Relaxed structures: CsNa2As

In CsNa2As, one Na atom in 16 was replaced by Li or Cd. All runs used one cell of 32 atoms, in which the atoms and the lattice relaxed.

CsNa2As (Pmmn), relaxed in r2SCAN:
{"group": "Pmmn", "origin": 2, "cell": {"a": 5.093, "b": 7.127, "c": 7.489}, "sites": [["As", "2b", 0.25, 0.75, 0.6869], ["Cs", "2a", 0.25, 0.25, 0.9255], ["Na", "4e", 0.25, 0.0376, 0.3972]]}

CsNa2As (Pmmn), relaxed in r2SCAN+D3(BJ)-ATM:
{"group": "Pmmn", "origin": 2, "cell": {"a": 5.057, "b": 7.077, "c": 7.38}, "sites": [["As", "2b", 0.25, 0.75, 0.6883], ["Cs", "2a", 0.25, 0.25, 0.9227], ["Na", "4e", 0.25, 0.0367, 0.395]]}

CsNa2As (Pmmn), relaxed in HISS:
{"group": "Pmmn", "origin": 2, "cell": {"a": 5.1, "b": 7.106, "c": 7.493}, "sites": [["As", "2b", 0.25, 0.75, 0.6891], ["Cs", "2a", 0.25, 0.25, 0.9271], ["Na", "4e", 0.25, 0.0373, 0.3972]]}

Li substituting for Na in CsNa2As (Pmmn), 1 in 16, relaxed in r2SCAN:
32
Lattice="0 7.1341 7.4087 0 -7.1551 7.4274 10.1229 -7.1446 0.0094" pbc="T T T"
Cs 0 -0.031 0.519
As 5.066 -3.593 2.328
Na 2.54 -2.073 2.947
Na 7.595 -5.088 2.984
Na 5.023 -5.657 4.488
Na 0 -1.511 4.472
Na 5.079 -1.539 4.486
Na 0 1.506 4.521
As 7.575 -7.163 5.12
As 2.548 -0.019 5.111
Cs 7.668 -3.551 6.802
Cs 2.455 3.594 6.792
Cs 7.615 -10.723 6.889
Cs 2.508 -3.578 6.88
Cs 5.041 -7.161 7.998
Cs 0 -0.015 8.023
Cs 5.082 -0.017 7.988
As 5.057 -3.604 9.746
As 0 3.573 9.734
As 0 -3.5 9.911
Na 7.604 -5.107 10.331
Na 2.519 2.037 10.322
Na 7.608 -9.223 10.394
Na 2.528 -5.099 10.402
Na 2.515 -2.079 10.385
Na 7.583 -2.084 10.365
Li 0 -1.422 11.748
Na 5.1 -5.667 11.906
Na 5.043 -1.55 11.904
Na 0 1.503 11.878
As 7.681 -7.199 12.482
As 2.442 -0.054 12.472

Li substituting for Na in CsNa2As (Pmmn), 1 in 16, relaxed in PBEsol:
32
Lattice="0 6.9475 7.4214 0 -6.9723 7.4444 10.0911 -6.9599 0.0115" pbc="T T T"
Cs 0 -0.028 0.488
As 5.05 -3.504 2.26
Na 2.532 -1.981 2.938
Na 7.573 -4.999 2.976
Na 5.006 -5.475 4.513
Na 0 -1.506 4.494
Na 5.063 -1.544 4.512
Na 0 1.521 4.554
As 7.55 -6.98 5.208
As 2.541 -0.02 5.196
Cs 2.456 3.495 6.842
Cs 7.596 -10.449 6.942
Cs 2.495 -3.489 6.931
Cs 7.635 -3.464 6.854
Cs 5.021 -6.98 7.98
Cs 0 -0.018 8.002
Cs 5.071 -0.021 7.968
As 5.041 -3.516 9.692
As 0 3.48 9.676
As 0 -3.407 9.857
Na 7.581 -5.021 10.335
Na 2.51 1.939 10.324
Na 7.585 -8.949 10.402
Na 2.518 -5.011 10.409
Na 2.507 -1.989 10.391
Na 7.559 -1.994 10.371
Li 0 -1.413 11.787
Na 5.085 -5.488 11.946
Na 5.028 -1.557 11.945
Na 0 1.505 11.913
As 7.663 -7.02 12.581
As 2.428 -0.06 12.569

Li substituting for Na in CsNa2As (Pmmn), 1 in 16, relaxed in r2SCAN+D3(BJ)-ATM:
32
Lattice="0 7.0689 7.3159 0 -7.0968 7.3413 10.0524 -7.0829 0.0127" pbc="T T T"
Cs 0 -0.023 0.534
As 5.03 -3.565 2.287
Na 7.542 -5.055 2.938
Na 2.523 -2.051 2.903
Na 0 -1.504 4.433
Na 5.046 -1.536 4.448
Na 4.986 -5.6 4.453
Na 0 1.501 4.485
As 7.521 -7.103 5.077
As 2.532 -0.02 5.065
Cs 7.617 -3.521 6.709
Cs 2.436 3.562 6.696
Cs 7.567 -10.636 6.797
Cs 2.485 -3.553 6.784
Cs 4.999 -7.106 7.918
Cs 0 -0.021 7.939
Cs 5.054 -0.023 7.905
As 5.022 -3.579 9.616
As 0 3.538 9.605
As 0 -3.479 9.781
Na 7.551 -5.08 10.189
Na 2.5 -2.059 10.242
Na 7.53 -2.065 10.231
Na 2.502 2.002 10.176
Na 7.552 -9.142 10.254
Na 2.51 -5.069 10.267
Li 0 -1.414 11.614
Na 0 1.499 11.748
Na 5.066 -5.614 11.781
Na 5.007 -1.55 11.776
As 7.629 -7.141 12.344
As 2.423 -0.059 12.331

Li substituting for Na in CsNa2As (Pmmn), 1 in 16, relaxed in HSE06:
32
Lattice="0 7.1228 7.445 0 -7.1425 7.4626 10.1538 -7.1327 0.0088" pbc="T T T"
Cs 0 -0.035 0.509
As 5.083 -3.587 2.323
Na 7.619 -5.082 3.004
Na 2.547 -2.066 2.965
Na 5.039 -5.645 4.502
Na 0 -1.513 4.486
Na 5.095 -1.54 4.501
Na 0 1.507 4.539
As 7.597 -7.153 5.161
As 2.557 -0.02 5.152
Cs 7.689 -3.546 6.838
Cs 2.465 3.587 6.829
Cs 7.635 -10.704 6.93
Cs 2.519 -3.571 6.921
Cs 5.06 -7.148 8.029
Cs 5.094 -0.015 8.02
Cs 0 -0.015 8.057
As 5.071 -3.597 9.777
As 0 3.568 9.76
As 0 -3.487 9.948
Na 7.627 -5.099 10.387
Na 2.519 -2.069 10.443
Na 7.606 -2.075 10.418
Na 2.526 2.034 10.378
Na 7.635 -9.202 10.452
Na 2.535 -5.091 10.458
Li 0 -1.42 11.803
Na 0 1.502 11.926
Na 5.114 -5.655 11.956
Na 5.059 -1.55 11.955
As 7.708 -7.186 12.559
As 2.446 -0.054 12.55

Li substituting for Na in CsNa2As (Pmmn), 1 in 16, relaxed in HISS:
32
Lattice="0 7.1043 7.4247 0 -7.1249 7.4431 10.1367 -7.1146 0.0092" pbc="T T T"
Cs 0 -0.039 0.498
As 5.074 -3.579 2.315
Na 7.607 -5.069 2.992
Na 2.543 -2.061 2.953
Na 5.031 -5.63 4.495
Na 0 -1.507 4.479
Na 5.087 -1.537 4.494
Na 0 1.509 4.536
As 2.552 -0.02 5.141
As 7.584 -7.134 5.15
Cs 7.674 -3.536 6.83
Cs 2.462 3.578 6.821
Cs 7.624 -10.676 6.921
Cs 2.513 -3.562 6.912
Cs 5.05 -7.131 7.999
Cs 0 -0.016 8.027
Cs 5.087 -0.016 7.99
As 5.063 -3.589 9.748
As 0 3.559 9.733
As 0 -3.48 9.914
Na 2.522 2.026 10.343
Na 7.622 -9.179 10.42
Na 2.53 -5.08 10.426
Na 7.615 -5.089 10.352
Na 2.515 -2.065 10.41
Na 7.594 -2.071 10.387
Li 0 -1.418 11.774
Na 5.106 -5.64 11.929
Na 5.05 -1.547 11.928
Na 0 1.499 11.899
As 7.693 -7.169 12.527
As 2.444 -0.054 12.518

Cd substituting for Na in CsNa2As (Pmmn), 1 in 16, spin-polarized, relaxed in r2SCAN (doubtful):
32
Lattice="0 6.9533 7.6516 0 -6.9922 7.6875 10.1402 -6.9727 0.018" pbc="T T T"
Cs 0 -0.118 0.475
As 5.078 -3.51 2.393
Na 7.627 -4.995 3.078
Na 2.535 -1.986 3.089
Na 5.069 -5.494 4.606
Na 5.089 -1.549 4.626
Na 0 -1.395 4.622
Na 0 1.705 4.754
As 7.579 -6.953 5.324
As 2.561 0.02 5.306
Cs 7.639 -10.464 7.12
Cs 2.501 -3.491 7.102
Cs 2.533 3.488 7.138
Cs 7.607 -3.485 7.156
Cs 5.038 -6.99 8.21
Cs 0 0.037 8.232
Cs 5.102 -0.017 8.192
As 0 -3.408 10.047
As 5.063 -3.529 10.063
As 0 3.477 10.13
Na 7.602 -8.978 10.696
Na 2.513 -5.014 10.748
Na 7.62 -5.005 10.716
Na 2.538 -2.005 10.678
Na 2.52 1.968 10.698
Na 7.606 -2.005 10.759
Na 0 1.391 12.247
Na 5.071 -5.513 12.275
Na 5.052 -1.568 12.295
Cd 0 -1.752 12.387
As 7.696 -7.084 12.919
As 2.444 -0.111 12.901

Cd substituting for Na in CsNa2As (Pmmn), 1 in 16, spin-polarized, relaxed in PBEsol:
32
Lattice="0 6.7896 7.6645 0 -6.8291 7.7019 10.069 -6.8094 0.0187" pbc="T T T"
Cs 0 -0.072 0.436
As 5.041 -3.44 2.328
Na 7.568 -4.928 3.093
Na 2.523 -1.899 3.055
Na 5.014 -5.342 4.636
Na 0 -1.438 4.638
Na 5.041 -1.58 4.672
Na 0 1.639 4.785
As 7.523 -6.816 5.413
As 2.546 -0.007 5.395
Cs 7.588 -10.231 7.21
Cs 2.481 -3.421 7.191
Cs 7.579 -3.41 7.18
Cs 2.49 3.399 7.161
Cs 4.986 -6.838 8.193
Cs 0 0.01 8.211
Cs 5.083 -0.029 8.175
As 5.028 -3.46 10.011
As 0 3.411 10.016
As 0 -3.302 10.129
Na 7.518 -8.728 10.7
Na 7.573 -4.938 10.682
Na 2.551 -1.919 10.681
Na 7.546 -1.918 10.738
Na 2.496 1.871 10.663
Na 2.501 -4.948 10.776
Na 5.055 -5.361 12.319
Cd 0 -1.574 12.32
Na 0 1.519 12.296
Na 5.028 -1.6 12.355
As 7.695 -6.922 13.006
As 2.374 -0.112 12.988

Cd substituting for Na in CsNa2As (Pmmn), 1 in 16, spin-polarized, relaxed in r2SCAN+D3(BJ)-ATM:
32
Lattice="0 6.8754 7.5803 0 -6.9216 7.6229 10.0659 -6.8985 0.0213" pbc="T T T"
Cs 0 -0.103 0.487
As 5.041 -3.476 2.362
Na 7.573 -4.951 3.048
Na 2.518 -1.96 3.055
Na 5.027 -5.431 4.579
Na 5.053 -1.545 4.599
Na 0 -1.39 4.593
Na 0 1.697 4.727
As 7.522 -6.881 5.296
As 2.544 0.017 5.275
Cs 2.488 -3.463 7.033
Cs 7.578 -10.361 7.055
Cs 7.545 -3.451 7.092
Cs 2.521 3.447 7.071
Cs 4.991 -6.923 8.146
Cs 5.075 -0.025 8.125
Cs 0 0.032 8.16
As 0 -3.385 9.941
As 5.025 -3.499 9.964
As 0 3.438 10.023
Na 7.545 -8.877 10.587
Na 2.492 -4.974 10.65
Na 7.565 -4.971 10.606
Na 2.521 -1.979 10.566
Na 2.501 1.928 10.585
Na 7.548 -1.983 10.657
Na 5.039 -5.454 12.18
Na 5.013 -1.569 12.2
Na 0 1.393 12.152
Cd 0 -1.743 12.281
As 7.639 -7.011 12.818
As 2.427 -0.113 12.797

Cd substituting for Na in CsNa2As (Pmmn), 1 in 16, spin-polarized, relaxed in HSE06:
32
Lattice="0 6.9675 7.6688 0 -7.0023 7.701 10.1773 -6.9849 0.0161" pbc="T T T"
Cs 0 -0.126 0.475
As 5.096 -3.514 2.383
Na 7.66 -4.997 3.09
Na 2.544 -1.991 3.1
Na 5.091 -5.502 4.605
Na 5.109 -1.55 4.63
Na 0 -1.399 4.628
Na 0 1.703 4.761
As 7.605 -6.967 5.343
As 2.573 0.018 5.327
Cs 7.663 -10.477 7.131
Cs 2.514 -3.492 7.115
Cs 2.546 3.488 7.147
Cs 7.632 -3.497 7.164
Cs 5.056 -6.996 8.225
Cs 0 0.043 8.248
Cs 5.121 -0.011 8.208
As 5.081 -3.532 10.068
As 0 -3.402 10.06
As 0 3.487 10.142
Na 7.623 -8.989 10.712
Na 7.65 -5.011 10.747
Na 2.555 -2.004 10.696
Na 2.528 1.974 10.731
Na 2.518 -5.015 10.775
Na 7.633 -2.008 10.784
Na 5.086 -5.52 12.29
Na 5.068 -1.567 12.315
Na 0 1.409 12.278
Cd 0 -1.751 12.407
As 2.446 -0.115 12.939
As 7.731 -7.1 12.955

Cd substituting for Na in CsNa2As (Pmmn), 1 in 16, spin-polarized, relaxed in HISS:
32
Lattice="0 6.9376 7.6654 0 -6.9735 7.6987 10.1524 -6.9555 0.0167" pbc="T T T"
Cs 0 -0.138 0.455
As 5.084 -3.504 2.379
Na 7.644 -4.975 3.094
Na 2.539 -1.983 3.098
Na 5.074 -5.483 4.603
Na 5.1 -1.552 4.635
Na 0 -1.389 4.631
Na 0 1.709 4.777
As 7.581 -6.94 5.349
As 2.571 0.016 5.333
Cs 7.645 -10.434 7.148
Cs 2.508 -3.478 7.132
Cs 7.616 -3.481 7.174
Cs 2.536 3.475 7.157
Cs 5.036 -6.967 8.205
Cs 0 0.046 8.23
Cs 5.116 -0.011 8.188
As 5.068 -3.521 10.061
As 0 -3.377 10.061
As 0 3.476 10.135
Na 7.601 -8.948 10.698
Na 7.636 -4.995 10.733
Na 2.551 -1.993 10.682
Na 2.517 1.961 10.716
Na 2.508 -4.993 10.776
Na 7.614 -2.001 10.78
Na 5.079 -5.501 12.285
Na 5.052 -1.57 12.317
Na 0 1.416 12.278
Cd 0 -1.739 12.398
As 7.723 -7.077 12.949
As 2.429 -0.122 12.932
